Relaxed structures from a DFT study of these cases:
- Hf on In's site with added H near the interface of amorphous Al2O3 on bixbyite In2O3(001)
- Hf on In's site near the interface of amorphous Al2O3 on bixbyite In2O3(001)

They can include metastable forms and reference structures, such as a clean host or a free molecule. Learned potentials proposed many of the starting structures, and made any amorphous part.

A periodic cell (Al44HfIn47O138, net moment 1 μB), relaxed in r2SCAN:
230
Lattice="10.1571 0 0 0 10.1571 0 0 0 26.5713" pbc="T T T"
O 6.5 4.044 0.11
O 1.967 4.527 0.262
O 3.887 9.482 0.336
In 2.683 7.78 0.945
In 7.882 2.704 1.111
In 0.091 4.969 1.08
In 7.608 7.763 1.135
In 0.218 9.841 1.059
In 5.296 0.582 1.242
In 2.712 2.797 1.23
In 5.356 5.442 1.255
O 9.319 1.25 2.085
O 1.202 6.448 2.136
O 6.315 9.105 2.124
O 4.207 4.042 2.226
O 4.011 6.801 2.324
O 1.724 9.177 2.401
O 3.667 1.347 2.537
O 8.744 4.143 2.477
O 6.801 6.348 2.519
O 9.079 8.665 2.46
O 6.51 1.753 2.615
O 1.375 3.644 2.673
In 7.83 0.129 3.316
In 2.66 5.256 3.311
In 0.481 7.768 3.647
In 9.98 2.684 3.675
In 5.521 7.77 3.662
In 4.921 2.684 3.758
In 2.664 0.164 3.981
In 7.796 5.233 4.057
O 4.003 8.734 4.749
O 1.349 1.714 4.831
O 6.443 3.689 4.825
O 9.11 6.816 4.814
O 6.794 9.201 4.85
O 8.743 1.277 4.865
O 3.655 4.148 4.909
O 1.73 6.358 4.885
O 6.322 6.447 5.235
O 1.25 9.116 5.202
O 4.098 1.347 5.275
O 9.213 4.037 5.266
In 0.15 0.499 6.21
In 2.685 2.714 6.221
In 7.77 2.697 6.218
In 5.215 4.912 6.232
In 0.162 5.591 6.225
In 2.675 7.788 6.207
In 7.756 7.787 6.205
In 5.229 9.973 6.196
O 6.331 1.366 7.187
O 1.265 4.055 7.247
O 4.103 6.45 7.202
O 9.185 9.129 7.18
O 3.646 9.214 7.542
O 1.711 1.286 7.581
O 6.79 4.126 7.558
O 8.743 6.375 7.591
O 6.416 8.752 7.624
O 9.098 1.735 7.651
O 4.008 3.676 7.692
O 1.344 6.829 7.657
In 7.748 0.163 8.399
In 2.684 5.261 8.435
In 0.485 2.691 8.742
In 4.873 7.801 8.742
In 5.563 2.703 8.765
In 9.961 7.809 8.752
In 2.685 0.176 9.092
In 7.743 5.257 9.073
O 6.436 6.832 9.849
O 4.008 1.749 9.94
O 9.147 3.706 9.902
O 1.33 8.78 9.901
O 8.722 9.203 9.945
O 6.792 1.279 9.951
O 3.641 6.385 9.973
O 1.639 4.218 10.063
O 6.382 4.066 10.313
O 4.099 9.161 10.314
O 1.242 1.4 10.362
O 9.254 6.413 10.402
In 5.192 0.538 11.329
In 7.77 2.701 11.27
Hf 0.127 4.889 11.3
In 5.248 5.609 11.279
In 2.695 7.843 11.291
In 7.718 7.815 11.292
In 0.118 10.012 11.309
In 2.682 2.674 11.363
O 4.122 4.042 12.17
O 1.182 6.4 12.312
O 6.272 9.142 12.255
O 9.174 1.407 12.391
O 6.421 1.831 12.648
O 8.811 4.201 12.573
O 6.798 6.37 12.613
O 1.311 3.687 12.731
O 4.013 6.885 12.69
O 9.091 8.792 12.655
O 1.678 9.175 12.674
O 3.611 1.307 12.858
In 7.662 0.141 13.449
In 2.742 5.287 13.384
In 0.394 7.749 13.808
In 4.916 2.737 13.872
In 10.001 2.712 13.947
In 5.51 7.753 13.944
In 7.861 5.324 14.153
In 2.568 0.053 14.295
O 3.796 4.238 14.812
O 8.911 6.994 14.873
O 6.977 8.967 14.903
O 4.157 9.032 15.02
O 1.072 1.406 15.09
O 6.723 3.575 15.085
O 8.687 1.136 15.212
O 5.803 1.236 15.206
O 2.117 6.293 15.227
O 9.342 4.182 15.305
O 6.089 6.142 15.255
O 1.107 8.904 15.456
Al 7.249 2.002 15.793
Al 8.004 8.082 15.964
Al 4.783 0.131 16.102
Al 10.143 0.174 16.109
O 3.351 1.164 16.272
Al 6.037 4.742 16.27
Al 3.049 4.926 16.283
O 1.59 3.868 16.407
Al 1.924 2.091 16.737
Al 0.047 4.778 16.715
Al 1.673 7.312 16.662
O 9.139 9.068 16.937
O 4.633 4.089 17.115
O 0.113 6.507 17.193
O 7.478 4.872 17.39
O 7.069 7.595 17.362
O 0.636 1.081 17.539
O 7.3 2.059 17.555
O 2.853 6.125 17.623
O 5.586 9.887 17.589
O 1.469 8.504 18.026
O 9.766 3.932 18.306
Al 8.005 3.462 18.42
Al 7.603 6.314 18.408
Al 9.873 8.136 18.374
O 2.455 2.784 18.461
Al 4.178 3.198 18.56
Al 5.86 8.287 18.584
Al 6.517 0.807 18.721
O 4.145 7.991 18.973
Al 0.763 0.706 19.28
Al 1.098 3.593 19.35
O 5.016 1.809 19.374
Al 3.353 6.217 19.391
O 6.216 6.59 19.398
Al 2.607 8.719 19.355
O 8.913 6.95 19.454
O 6.825 9.4 19.605
O 9.749 9.536 19.616
O 6.933 3.911 19.717
O 4.289 4.566 19.653
O 2.466 0.273 19.76
O 7.724 1.448 20.029
O 0.309 2.198 20.167
O 1.88 4.89 20.239
O 2.109 7.328 20.298
Al 5.95 5.319 20.599
Al 8.243 9.834 20.665
Al 3.946 1.016 20.773
Al 6.502 2.569 20.915
O 4.299 6.268 21.211
Al 8.578 6.785 21.262
Al 3.706 4.246 21.421
O 3.114 2.483 21.504
Al 9.281 2.273 21.569
Al 1.669 6.17 21.64
O 5.552 1.225 21.729
O 7.319 5.678 21.732
O 5.46 3.946 21.785
O 7.91 8.373 21.8
O 3.749 9.501 21.765
O 9.181 0.543 22.014
O 10.061 6.117 22.003
O 7.773 2.954 22.099
Al 4.001 7.724 22.194
O 0.164 3.396 22.502
O 2.506 4.684 22.68
Al 1.844 2.865 22.814
O 1.504 0.98 22.933
O 2.409 7.36 22.857
Al 6.95 4.239 23.085
Al 2.946 0.002 23.197
Al 6.956 8.297 23.346
Al 0.018 0.084 23.399
Al 9.966 4.957 23.407
Al 5.747 1.191 23.477
O 5.232 7.749 23.485
O 0.119 8.579 23.945
O 6.918 10.028 23.975
O 4.122 0.929 24.113
O 6.178 2.738 24.157
O 8.441 4.671 24.169
O 6.134 5.4 24.16
O 7.962 7.374 24.433
Al 1.766 7.714 24.538
O 1.675 3.161 24.593
O 0.867 5.88 24.556
O 2.505 9.362 24.651
O 9.507 1.069 24.774
Al 4.843 6.366 24.886
Al 2.342 4.884 25.151
O 4.122 4.593 25.296
Al 7.496 5.793 25.267
Al 7.941 0.364 25.372
O 3.146 6.817 25.437
Al 9.459 7.776 25.39
Al 0.485 2.264 25.57
Al 5.285 3.281 25.571
Al 3.242 0.485 25.745
O 6.031 6.742 26.282
O 0.89 8.077 26.313
O 8.624 9.156 26.299
O 4.236 2.02 26.424
O 1.609 1.182 26.518
O 6.954 1.187 26.507
O 8.802 6.346 26.539
O 9.603 3.236 26.552

A periodic cell (Al44HfIn47O138, charge +1), relaxed in r2SCAN:
230
Lattice="10.1571 0 0 0 10.1571 0 0 0 26.5713" pbc="T T T"
O 6.485 4.034 0.126
O 1.963 4.537 0.27
O 3.875 9.485 0.345
In 2.676 7.78 0.937
In 7.874 2.703 1.109
In 0.079 4.975 1.067
In 7.594 7.764 1.127
In 0.21 9.84 1.053
In 5.289 0.585 1.239
In 2.702 2.798 1.223
In 5.339 5.44 1.245
O 9.312 1.248 2.093
O 1.189 6.445 2.142
O 6.304 9.106 2.13
O 4.195 4.046 2.232
O 3.999 6.802 2.33
O 1.712 9.176 2.409
O 3.658 1.348 2.543
O 8.738 4.143 2.482
O 6.786 6.347 2.521
O 9.065 8.664 2.466
O 6.501 1.75 2.624
O 1.371 3.637 2.68
In 7.82 0.128 3.31
In 2.647 5.254 3.302
In 0.471 7.769 3.641
In 9.97 2.682 3.669
In 5.511 7.768 3.654
In 4.909 2.685 3.753
In 2.654 0.163 3.977
In 7.785 5.233 4.051
O 1.337 1.713 4.836
O 6.431 3.689 4.827
O 9.102 6.815 4.817
O 3.997 8.732 4.753
O 8.732 1.276 4.867
O 3.643 4.148 4.912
O 1.722 6.356 4.886
O 6.785 9.2 4.852
O 6.313 6.447 5.239
O 1.242 9.116 5.207
O 4.088 1.345 5.279
O 9.201 4.037 5.27
In 0.14 0.499 6.205
In 2.676 2.713 6.216
In 7.761 2.696 6.213
In 5.205 4.909 6.227
In 0.152 5.592 6.219
In 2.666 7.785 6.202
In 7.745 7.787 6.2
In 5.219 9.97 6.191
O 6.323 1.364 7.182
O 1.256 4.056 7.242
O 4.091 6.448 7.199
O 9.174 9.129 7.176
O 3.635 9.211 7.541
O 1.702 1.286 7.582
O 9.091 1.734 7.649
O 6.781 4.125 7.556
O 8.73 6.376 7.589
O 6.404 8.752 7.623
O 4 3.675 7.69
O 1.331 6.828 7.654
In 7.738 0.163 8.395
In 2.673 5.26 8.429
In 0.479 2.691 8.739
In 4.86 7.801 8.74
In 9.948 7.808 8.749
In 5.556 2.703 8.761
In 2.675 0.174 9.091
In 7.732 5.258 9.072
O 6.423 6.834 9.843
O 6.782 1.282 9.941
O 3.999 1.747 9.931
O 9.138 3.704 9.893
O 1.32 8.779 9.892
O 8.713 9.203 9.937
O 1.629 4.21 10.048
O 3.627 6.387 9.963
O 6.372 4.069 10.305
O 4.087 9.162 10.309
O 1.234 1.395 10.357
O 9.241 6.41 10.39
In 5.181 0.54 11.33
In 7.76 2.703 11.268
Hf 0.118 4.885 11.296
In 5.238 5.611 11.278
In 2.685 7.843 11.291
In 7.709 7.815 11.292
In 0.11 10.009 11.31
In 2.674 2.673 11.36
O 4.109 4.044 12.157
O 6.268 9.145 12.242
O 1.176 6.401 12.296
O 9.162 1.406 12.377
O 6.407 1.834 12.636
O 8.798 4.202 12.56
O 6.79 6.368 12.601
O 9.087 8.788 12.645
O 1.297 3.685 12.715
O 4.006 6.884 12.678
O 1.673 9.177 12.663
O 3.603 1.307 12.843
In 7.652 0.142 13.45
In 2.731 5.287 13.382
In 0.393 7.745 13.81
In 4.906 2.732 13.877
In 9.991 2.709 13.946
In 5.502 7.748 13.944
In 7.85 5.321 14.152
In 2.559 0.054 14.296
O 3.777 4.228 14.8
O 8.902 6.992 14.856
O 6.973 8.957 14.891
O 4.154 9.033 15.001
O 1.061 1.405 15.076
O 6.709 3.573 15.077
O 8.677 1.139 15.197
O 5.801 1.228 15.191
O 6.077 6.131 15.241
O 2.106 6.297 15.212
O 9.332 4.182 15.292
O 1.099 8.909 15.444
Al 7.24 2.001 15.79
Al 8 8.078 15.96
Al 4.777 0.127 16.094
Al 10.137 0.172 16.105
O 3.342 1.163 16.245
Al 6.035 4.741 16.273
Al 3.041 4.916 16.28
O 1.577 3.864 16.391
Al 1.919 2.092 16.734
Al 0.033 4.771 16.711
Al 1.664 7.299 16.665
O 9.132 9.068 16.928
O 4.623 4.087 17.105
O 0.098 6.502 17.178
O 7.476 4.866 17.386
O 7.062 7.586 17.353
O 0.633 1.079 17.532
O 7.291 2.059 17.548
O 2.84 6.117 17.615
O 5.58 9.886 17.579
O 1.459 8.499 18.018
O 9.761 3.926 18.302
Al 8 3.454 18.425
Al 7.6 6.311 18.407
Al 9.864 8.141 18.374
O 2.45 2.788 18.45
Al 4.174 3.201 18.56
Al 5.855 8.284 18.58
Al 6.506 0.806 18.717
O 4.137 7.986 18.96
Al 0.758 0.709 19.278
Al 1.094 3.595 19.35
Al 2.601 8.718 19.348
O 5.007 1.808 19.367
Al 3.347 6.217 19.388
O 6.213 6.591 19.396
O 8.909 6.95 19.45
O 4.285 4.569 19.649
O 6.818 9.401 19.599
O 9.741 9.54 19.61
O 6.927 3.916 19.715
O 2.46 0.272 19.753
O 7.716 1.453 20.02
O 0.305 2.2 20.167
O 1.879 4.888 20.242
O 2.103 7.328 20.293
Al 5.944 5.323 20.6
Al 8.235 9.839 20.661
Al 3.939 1.017 20.771
Al 6.499 2.572 20.915
O 4.294 6.27 21.209
Al 8.573 6.788 21.259
Al 3.699 4.247 21.42
O 3.107 2.484 21.504
Al 9.28 2.278 21.572
Al 1.665 6.173 21.637
O 5.547 1.228 21.727
O 7.312 5.683 21.736
O 5.455 3.949 21.785
O 7.904 8.377 21.798
O 3.744 9.504 21.766
O 9.175 0.546 22.012
O 10.057 6.121 22.003
O 7.77 2.957 22.098
Al 3.997 7.727 22.192
O 0.162 3.398 22.508
O 2.504 4.685 22.688
Al 1.842 2.867 22.818
O 1.498 0.983 22.94
O 2.405 7.361 22.857
Al 6.946 4.242 23.084
Al 2.94 0.004 23.197
Al 6.95 8.3 23.341
Al 0.011 0.086 23.397
Al 9.963 4.962 23.405
Al 5.739 1.194 23.474
O 5.226 7.746 23.488
O 0.116 8.581 23.951
O 6.909 10.029 23.977
O 4.116 0.932 24.117
O 6.174 2.738 24.161
O 8.439 4.675 24.17
O 6.128 5.396 24.169
O 7.955 7.381 24.436
Al 1.762 7.716 24.533
O 1.672 3.163 24.602
O 0.86 5.886 24.563
O 2.501 9.363 24.654
O 9.499 1.066 24.778
Al 4.838 6.374 24.885
Al 2.336 4.885 25.153
O 4.117 4.601 25.315
Al 7.496 5.8 25.259
Al 7.932 0.363 25.371
O 3.141 6.825 25.445
Al 9.456 7.78 25.39
Al 0.476 2.263 25.568
Al 5.278 3.283 25.57
Al 3.236 0.485 25.744
O 6.027 6.747 26.288
O 0.882 8.085 26.326
O 8.616 9.157 26.305
O 4.228 2.021 26.43
O 1.599 1.183 26.526
O 6.951 1.18 26.519
O 8.796 6.347 26.543
O 9.598 3.234 26.559

A periodic cell (Al44HfIn47O138, charge +1), relaxed in HSE06:
230
Lattice="10.1571 0 0 0 10.1571 0 0 0 26.5713" pbc="T T T"
O 9.592 3.232 0.003
O 6.446 3.996 0.182
O 1.954 4.51 0.273
O 3.874 9.5 0.366
In 2.687 7.791 0.95
In 7.874 2.696 1.122
In 0.086 4.964 1.082
In 7.612 7.766 1.144
In 0.216 9.846 1.075
In 5.297 0.584 1.248
In 2.714 2.797 1.242
In 5.357 5.442 1.27
O 9.316 1.247 2.112
O 6.317 9.103 2.137
O 1.192 6.436 2.154
O 4.193 4.057 2.253
O 4.007 6.803 2.335
O 1.714 9.176 2.423
O 8.745 4.139 2.494
O 6.798 6.353 2.535
O 9.074 8.669 2.483
O 3.667 1.352 2.559
O 6.501 1.738 2.638
O 1.379 3.633 2.694
In 7.826 0.131 3.323
In 2.65 5.253 3.314
In 0.48 7.766 3.649
In 9.98 2.682 3.681
In 5.522 7.774 3.663
In 4.915 2.688 3.763
In 2.664 0.165 3.989
In 7.796 5.233 4.062
O 1.347 1.71 4.849
O 6.439 3.692 4.834
O 9.112 6.813 4.827
O 4.01 8.736 4.761
O 8.745 1.281 4.876
O 3.654 4.147 4.926
O 1.73 6.36 4.893
O 6.793 9.2 4.861
O 6.324 6.448 5.244
O 1.255 9.117 5.212
O 4.098 1.346 5.287
O 9.207 4.041 5.277
In 0.15 0.5 6.211
In 2.687 2.713 6.225
In 7.771 2.699 6.219
In 5.215 4.911 6.232
In 0.162 5.593 6.226
In 2.676 7.787 6.206
In 7.755 7.789 6.205
In 5.229 9.973 6.198
O 6.337 1.366 7.187
O 1.269 4.058 7.247
O 4.099 6.449 7.204
O 9.182 9.133 7.178
O 3.646 9.21 7.545
O 1.712 1.29 7.59
O 6.789 4.127 7.56
O 8.741 6.381 7.595
O 6.412 8.758 7.625
O 9.105 1.734 7.651
O 4.013 3.68 7.696
O 1.338 6.827 7.654
In 7.749 0.167 8.395
In 2.684 5.264 8.431
In 0.488 2.694 8.741
In 4.869 7.803 8.74
In 9.958 7.811 8.749
In 5.567 2.707 8.763
In 2.685 0.176 9.094
In 7.742 5.261 9.074
O 6.43 6.833 9.842
O 6.793 1.292 9.937
O 4.012 1.745 9.934
O 9.148 3.706 9.896
O 1.329 8.783 9.892
O 8.725 9.203 9.93
O 1.638 4.212 10.045
O 3.638 6.395 9.962
O 6.383 4.074 10.303
O 4.093 9.166 10.307
O 1.247 1.399 10.356
O 9.25 6.412 10.388
In 5.194 0.543 11.324
In 7.764 2.708 11.269
Hf 0.129 4.886 11.298
In 5.245 5.613 11.276
In 2.697 7.847 11.29
In 7.716 7.819 11.285
In 0.119 10.014 11.302
In 2.687 2.677 11.359
O 4.111 4.053 12.154
O 6.286 9.155 12.229
O 1.186 6.4 12.313
O 9.167 1.41 12.374
O 6.412 1.833 12.63
O 8.802 4.205 12.556
O 6.795 6.374 12.594
O 9.095 8.799 12.627
O 1.304 3.684 12.709
O 4.015 6.884 12.675
O 1.68 9.18 12.654
O 3.612 1.312 12.84
In 7.662 0.143 13.444
In 2.746 5.289 13.388
In 0.387 7.761 13.794
In 4.912 2.723 13.876
In 10.002 2.704 13.94
In 5.516 7.745 13.937
In 7.859 5.32 14.147
In 2.569 0.048 14.29
O 3.79 4.218 14.797
O 8.91 6.99 14.836
O 6.99 8.948 14.873
O 4.176 9.046 14.976
O 1.064 1.394 15.065
O 6.718 3.57 15.077
O 8.681 1.135 15.191
O 5.81 1.233 15.193
O 6.1 6.126 15.232
O 2.138 6.277 15.228
O 9.341 4.171 15.279
O 1.106 8.901 15.424
Al 7.25 2.001 15.793
Al 8.009 8.067 15.95
Al 4.788 0.127 16.087
Al 10.152 0.162 16.096
O 3.345 1.152 16.225
Al 6.04 4.737 16.266
Al 3.047 4.903 16.281
O 1.584 3.848 16.386
Al 1.929 2.079 16.727
Al 0.038 4.753 16.702
Al 1.664 7.264 16.675
O 9.145 9.057 16.914
O 4.63 4.086 17.106
O 0.095 6.482 17.164
O 7.476 4.867 17.388
O 7.072 7.588 17.35
O 0.652 1.062 17.524
O 7.298 2.058 17.552
O 2.838 6.096 17.625
O 5.582 9.889 17.579
O 1.461 8.474 18.017
O 9.764 3.916 18.293
O 2.459 2.78 18.444
Al 8 3.458 18.422
Al 7.607 6.313 18.404
Al 9.863 8.145 18.367
Al 4.18 3.202 18.562
Al 5.862 8.285 18.579
Al 6.507 0.809 18.722
O 4.144 7.976 18.953
Al 0.769 0.706 19.273
Al 1.102 3.591 19.339
Al 2.609 8.706 19.342
O 5.009 1.807 19.372
Al 3.345 6.205 19.394
O 6.225 6.593 19.397
O 8.916 6.954 19.445
O 6.826 9.404 19.593
O 9.745 9.544 19.599
O 6.937 3.912 19.721
O 4.295 4.565 19.653
O 2.467 0.259 19.753
O 7.718 1.449 20.032
O 0.309 2.198 20.156
O 1.884 4.893 20.221
O 2.124 7.329 20.305
Al 5.953 5.324 20.601
Al 8.244 9.839 20.657
Al 3.942 1.017 20.779
Al 6.503 2.575 20.923
O 4.298 6.264 21.211
Al 8.581 6.789 21.258
Al 3.709 4.245 21.418
O 3.11 2.484 21.505
Al 9.28 2.273 21.564
Al 1.679 6.167 21.638
O 5.545 1.237 21.735
O 7.322 5.683 21.734
O 5.464 3.953 21.789
O 7.91 8.379 21.796
O 3.75 9.507 21.779
O 9.193 0.542 22.009
O 10.069 6.124 21.999
O 7.774 2.953 22.108
Al 4 7.723 22.194
O 0.161 3.398 22.494
O 2.498 4.68 22.666
Al 1.838 2.87 22.812
O 2.417 7.355 22.867
O 1.51 0.987 22.953
Al 6.959 4.248 23.09
Al 2.953 0.01 23.21
Al 6.954 8.315 23.34
Al 0.021 0.095 23.405
Al 9.986 4.965 23.4
Al 5.743 1.206 23.482
O 5.238 7.742 23.484
O 0.135 8.593 23.967
O 6.914 10.04 23.982
O 4.124 0.938 24.131
O 6.178 2.745 24.176
O 8.456 4.702 24.165
O 6.147 5.399 24.184
O 7.968 7.418 24.444
Al 1.779 7.716 24.543
O 1.655 3.175 24.594
O 0.882 5.888 24.562
O 2.518 9.364 24.664
O 9.503 1.072 24.784
Al 4.847 6.365 24.898
Al 2.334 4.88 25.166
Al 7.519 5.842 25.242
O 4.115 4.601 25.296
Al 7.939 0.365 25.379
Al 9.472 7.805 25.405
O 3.155 6.828 25.47
Al 0.477 2.272 25.579
Al 5.273 3.284 25.582
Al 3.238 0.491 25.756
O 6.043 6.731 26.301
O 0.896 8.096 26.342
O 8.631 9.17 26.326
O 4.223 2.021 26.443
O 1.598 1.191 26.537
O 6.96 1.17 26.536
O 8.807 6.364 26.545

A periodic cell (Al44HfIn47O138, net moment 1 μB), relaxed in HSE06:
230
Lattice="10.1571 0 0 0 10.1571 0 0 0 26.5713" pbc="T T T"
O 6.452 4.003 0.164
O 1.951 4.498 0.26
O 3.877 9.493 0.353
In 2.683 7.788 0.956
In 7.874 2.696 1.122
In 0.091 4.955 1.092
In 7.62 7.764 1.15
In 0.216 9.847 1.079
In 5.296 0.579 1.248
In 2.717 2.796 1.245
In 5.364 5.441 1.275
O 9.315 1.249 2.1
O 1.198 6.438 2.144
O 6.319 9.101 2.128
O 4.197 4.052 2.243
O 4.011 6.801 2.325
O 1.718 9.176 2.41
O 3.668 1.348 2.548
O 8.744 4.139 2.485
O 6.805 6.352 2.527
O 9.08 8.67 2.474
O 6.502 1.739 2.625
O 1.375 3.64 2.682
In 7.827 0.132 3.327
In 2.656 5.253 3.319
In 9.982 2.682 3.684
In 0.482 7.764 3.652
In 5.524 7.773 3.667
In 4.919 2.686 3.764
In 2.667 0.164 3.99
In 7.799 5.232 4.065
O 1.352 1.71 4.839
O 6.443 3.691 4.828
O 9.113 6.811 4.821
O 4.008 8.736 4.753
O 8.748 1.28 4.87
O 3.657 4.146 4.918
O 1.73 6.359 4.887
O 6.793 9.2 4.854
O 6.326 6.447 5.236
O 1.255 9.116 5.202
O 4.101 1.347 5.279
O 9.212 4.039 5.269
In 0.153 0.498 6.212
In 2.689 2.713 6.227
In 7.772 2.698 6.221
In 5.217 4.913 6.234
In 0.163 5.59 6.23
In 2.678 7.788 6.208
In 7.758 7.788 6.207
In 5.231 9.975 6.2
O 6.337 1.367 7.189
O 4.103 6.451 7.203
O 9.185 9.131 7.179
O 1.269 4.056 7.25
O 3.65 9.212 7.543
O 1.712 1.288 7.585
O 9.104 1.735 7.649
O 6.79 4.127 7.558
O 8.746 6.378 7.594
O 6.417 8.757 7.623
O 4.012 3.681 7.694
O 1.344 6.828 7.654
In 7.751 0.166 8.397
In 2.687 5.264 8.434
In 0.487 2.693 8.741
In 4.875 7.802 8.739
In 9.965 7.812 8.749
In 5.566 2.706 8.763
In 2.688 0.177 9.092
In 7.744 5.259 9.072
O 6.436 6.831 9.846
O 6.795 1.288 9.945
O 4.013 1.747 9.942
O 9.15 3.708 9.904
O 1.332 8.784 9.9
O 8.727 9.203 9.937
O 3.643 6.391 9.97
O 1.641 4.22 10.059
O 6.385 4.07 10.309
O 4.098 9.164 10.31
O 1.247 1.404 10.359
O 9.256 6.415 10.399
In 5.198 0.54 11.32
In 7.767 2.706 11.269
Hf 0.13 4.89 11.299
In 5.248 5.611 11.274
In 2.7 7.847 11.289
In 7.717 7.818 11.283
In 0.119 10.018 11.298
In 2.688 2.678 11.359
O 4.119 4.05 12.168
O 6.283 9.151 12.242
O 1.184 6.4 12.327
O 9.171 1.411 12.387
O 6.419 1.829 12.642
O 8.809 4.204 12.569
O 6.796 6.375 12.603
O 9.091 8.802 12.636
O 1.312 3.688 12.725
O 4.014 6.886 12.686
O 1.677 9.178 12.665
O 3.612 1.314 12.855
In 7.665 0.143 13.441
In 2.75 5.289 13.389
In 0.382 7.765 13.79
In 4.914 2.729 13.868
In 10.005 2.708 13.938
In 5.518 7.752 13.933
In 7.863 5.324 14.146
In 2.571 0.048 14.287
O 3.803 4.231 14.809
O 8.912 6.993 14.851
O 6.985 8.959 14.884
O 4.172 9.045 14.992
O 1.067 1.395 15.077
O 6.724 3.574 15.083
O 8.682 1.132 15.206
O 5.802 1.244 15.209
O 6.105 6.138 15.244
O 2.136 6.274 15.239
O 9.344 4.173 15.291
O 1.107 8.893 15.438
Al 7.25 2.002 15.794
Al 8.004 8.072 15.951
Al 4.785 0.131 16.093
Al 10.148 0.163 16.098
O 3.344 1.152 16.251
Al 6.034 4.74 16.26
Al 3.047 4.914 16.283
O 1.588 3.852 16.401
Al 1.925 2.078 16.729
Al 0.044 4.761 16.705
Al 1.663 7.281 16.667
O 9.143 9.057 16.921
O 4.632 4.09 17.115
O 0.1 6.49 17.177
O 7.47 4.872 17.391
O 7.071 7.597 17.358
O 0.645 1.065 17.53
O 7.3 2.058 17.557
O 2.841 6.107 17.63
O 5.58 9.89 17.587
O 1.462 8.481 18.023
O 9.761 3.923 18.297
Al 7.997 3.466 18.416
Al 7.602 6.317 18.404
Al 9.865 8.139 18.365
O 2.456 2.776 18.454
Al 4.176 3.2 18.561
Al 5.859 8.289 18.581
Al 6.509 0.81 18.723
O 4.144 7.982 18.964
Al 0.766 0.703 19.273
Al 1.098 3.59 19.338
Al 2.607 8.708 19.347
O 5.01 1.809 19.375
Al 3.342 6.206 19.395
O 6.22 6.593 19.399
O 8.911 6.953 19.447
O 6.824 9.405 19.598
O 9.744 9.539 19.603
O 6.935 3.908 19.72
O 4.291 4.564 19.654
O 2.464 0.26 19.757
O 7.718 1.446 20.038
O 0.305 2.196 20.155
O 1.879 4.893 20.219
O 2.119 7.328 20.306
Al 5.95 5.32 20.599
Al 8.244 9.835 20.659
Al 3.939 1.016 20.778
Al 6.498 2.572 20.92
O 4.295 6.263 21.21
Al 8.577 6.786 21.257
Al 3.706 4.244 21.416
O 3.108 2.483 21.502
Al 9.273 2.269 21.558
Al 1.676 6.165 21.639
O 5.542 1.234 21.735
O 7.32 5.679 21.729
O 5.46 3.951 21.785
O 7.908 8.375 21.795
O 3.747 9.505 21.774
O 9.191 0.54 22.009
O 10.065 6.12 21.996
O 7.769 2.95 22.105
Al 3.997 7.722 22.193
O 0.155 3.396 22.485
O 2.493 4.68 22.659
Al 1.832 2.868 22.806
O 1.507 0.984 22.942
O 2.413 7.355 22.863
Al 6.955 4.244 23.089
Al 2.95 0.007 23.206
Al 6.952 8.312 23.341
Al 0.02 0.093 23.404
Al 9.98 4.96 23.399
Al 5.742 1.203 23.482
O 5.236 7.745 23.477
O 0.129 8.59 23.958
O 6.915 10.039 23.977
O 4.122 0.933 24.124
O 6.173 2.746 24.168
O 8.45 4.697 24.161
O 6.144 5.403 24.171
O 7.966 7.411 24.436
Al 1.774 7.714 24.545
O 1.65 3.172 24.582
O 0.879 5.882 24.551
O 2.514 9.363 24.657
O 9.503 1.073 24.777
Al 4.843 6.355 24.897
Al 2.333 4.879 25.159
Al 7.51 5.837 25.246
O 4.113 4.591 25.278
Al 7.94 0.366 25.377
Al 9.468 7.801 25.402
O 3.151 6.818 25.456
Al 0.479 2.272 25.578
Al 5.272 3.28 25.581
Al 3.236 0.489 25.755
O 6.038 6.725 26.29
O 0.898 8.087 26.325
O 8.632 9.169 26.316
O 4.223 2.018 26.434
O 1.6 1.189 26.526
O 6.955 1.176 26.521
O 8.805 6.363 26.537
O 9.588 3.233 26.564
